Relaxed surfaces of Ni4Al3Si (Im-3m)

Miller indices refer to the conventional cell with roughly a = 5.7 Å. A slab's termination, or an adsorbate's site, needn't be the most stable one. Unless it was free, the lattice is the bulk crystal's, which may come from another functional.

A (110) slab with O added as an adsorbate (Al27Ni36OSi9), relaxed in RPBE with the first 36 atoms held:
73
Lattice="-6.6757 4.7204 0 -1.6689 -9.4408 0 0 0 24.2" pbc="T T F"
Al -3.338 -4.72 5.649
Al -5.007 0 5.649
Al 0 0 5.649
Ni -2.503 -7.081 5.769
Ni -5.841 -4.72 5.769
Ni -0.834 -4.72 5.769
Si -6.676 -2.36 5.788
Ni -4.172 -2.36 5.769
Si -1.669 -2.36 5.788
Ni -2.503 0 5.769
Ni -5.841 2.36 5.769
Si -3.338 2.36 5.788
Al -1.652 -5.913 7.747
Al -5.024 -3.528 7.747
Al -3.321 -1.192 7.747
Al -6.693 1.192 7.747
Al -1.686 1.192 7.747
Al -4.99 3.528 7.747
Ni -4.154 -5.874 7.836
Ni -7.529 -3.567 7.836
Ni -2.522 -3.567 7.836
Ni -5.823 -1.154 7.836
Ni -0.816 -1.154 7.836
Ni -4.191 1.154 7.836
Ni -2.503 -7.081 9.828
Ni -5.841 -4.72 9.828
Si -3.338 -4.72 9.828
Ni -0.834 -4.72 9.828
Al -6.676 -2.36 9.828
Ni -4.172 -2.36 9.828
Al -1.669 -2.36 9.828
Si -5.007 0 9.828
Ni -2.503 0 9.828
Si 0 0 9.828
Ni -5.841 2.36 9.828
Al -3.338 2.36 9.828
Ni -4.171 -5.889 11.842
Al -3.34 -8.254 11.886
Al -1.665 -5.9 11.878
Ni -2.512 -3.553 11.854
Ni -7.519 -3.547 11.881
Al -5.017 -3.534 11.879
Ni -5.843 -1.168 11.872
Al -3.35 -1.193 11.874
Ni -0.842 -1.165 11.886
Al -6.675 1.2 11.871
Ni -4.172 1.173 11.852
Al -5.011 3.537 11.88
Ni -2.441 -7.09 13.923
Ni -5.838 -4.737 13.904
Al -3.346 -4.718 13.912
Ni -0.841 -4.66 13.893
Ni -4.237 -2.363 13.949
Si -1.708 -2.363 13.859
Si -6.687 -2.347 13.894
Al -5.017 0.032 13.909
Ni -2.532 -0.029 13.894
Si -3.334 2.349 13.854
Ni -5.859 2.398 13.947
Al -1.673 -9.431 13.964
Ni -4.199 -6.026 15.726
Ni -7.557 -3.357 15.848
Ni -2.5 -3.445 15.809
Ni -0.954 -1.283 15.783
Ni -5.896 -1.18 15.78
Ni -4.16 1.277 15.805
Al -1.74 -5.797 16.08
Al -3.421 -1.124 16.127
Al -1.684 1.136 16.076
Al -6.667 1.174 16.125
Al -4.953 -3.565 16.183
Al -5.068 3.573 16.198
O -6.3 -4.354 17.124

A (110) slab with O added as an adsorbate (Al27Ni36OSi9), relaxed in RPBE with the first 36 atoms held:
73
Lattice="-6.6757 4.7204 0 -1.6689 -9.4408 0 0 0 24.2" pbc="T T F"
Al -3.338 -4.72 5.649
Al -5.007 0 5.649
Al 0 0 5.649
Ni -2.503 -7.081 5.769
Ni -5.841 -4.72 5.769
Ni -0.834 -4.72 5.769
Si -6.676 -2.36 5.788
Ni -4.172 -2.36 5.769
Si -1.669 -2.36 5.788
Ni -2.503 0 5.769
Ni -5.841 2.36 5.769
Si -3.338 2.36 5.788
Al -1.652 -5.913 7.747
Al -5.024 -3.528 7.747
Al -3.321 -1.192 7.747
Al -6.693 1.192 7.747
Al -1.686 1.192 7.747
Al -4.99 3.528 7.747
Ni -4.154 -5.874 7.836
Ni -7.529 -3.567 7.836
Ni -2.522 -3.567 7.836
Ni -5.823 -1.154 7.836
Ni -0.816 -1.154 7.836
Ni -4.191 1.154 7.836
Ni -2.503 -7.081 9.828
Ni -5.841 -4.72 9.828
Si -3.338 -4.72 9.828
Ni -0.834 -4.72 9.828
Al -6.676 -2.36 9.828
Ni -4.172 -2.36 9.828
Al -1.669 -2.36 9.828
Si -5.007 0 9.828
Ni -2.503 0 9.828
Si 0 0 9.828
Ni -5.841 2.36 9.828
Al -3.338 2.36 9.828
Ni -4.166 -5.888 11.856
Al -1.665 -5.904 11.88
Ni -7.516 -3.553 11.856
Ni -2.504 -3.554 11.876
Al -5.01 -3.535 11.879
Ni -5.842 -1.172 11.865
Al -3.343 -1.192 11.87
Ni -0.834 -1.166 11.876
Al -6.671 1.192 11.87
Ni -4.172 1.172 11.865
Al -1.673 1.183 11.88
Al -5.004 3.535 11.879
Si -4.991 -7.09 13.887
Ni -2.503 -7.081 13.9
Al -8.339 -4.708 13.946
Ni -5.841 -4.72 13.899
Al -3.343 -4.732 13.946
Ni -0.828 -4.686 13.897
Si -6.691 -2.351 13.887
Ni -4.185 -2.376 13.935
Si -1.669 -2.36 13.858
Al -5.007 0 13.91
Ni -2.51 -0.035 13.897
Ni -5.829 2.376 13.935
Ni -4.186 -6.043 15.811
Ni -7.496 -3.398 15.811
Ni -2.437 -3.443 15.797
Ni -0.901 -1.277 15.797
Ni -5.873 -1.225 15.8
Ni -4.141 1.225 15.8
Al -1.704 -5.843 16.091
Al -3.378 -1.142 16.136
Al -6.635 1.142 16.136
Al -1.634 1.123 16.091
Al -4.912 -3.514 16.163
Al -5.101 3.514 16.163
O -5.841 -4.72 17.116
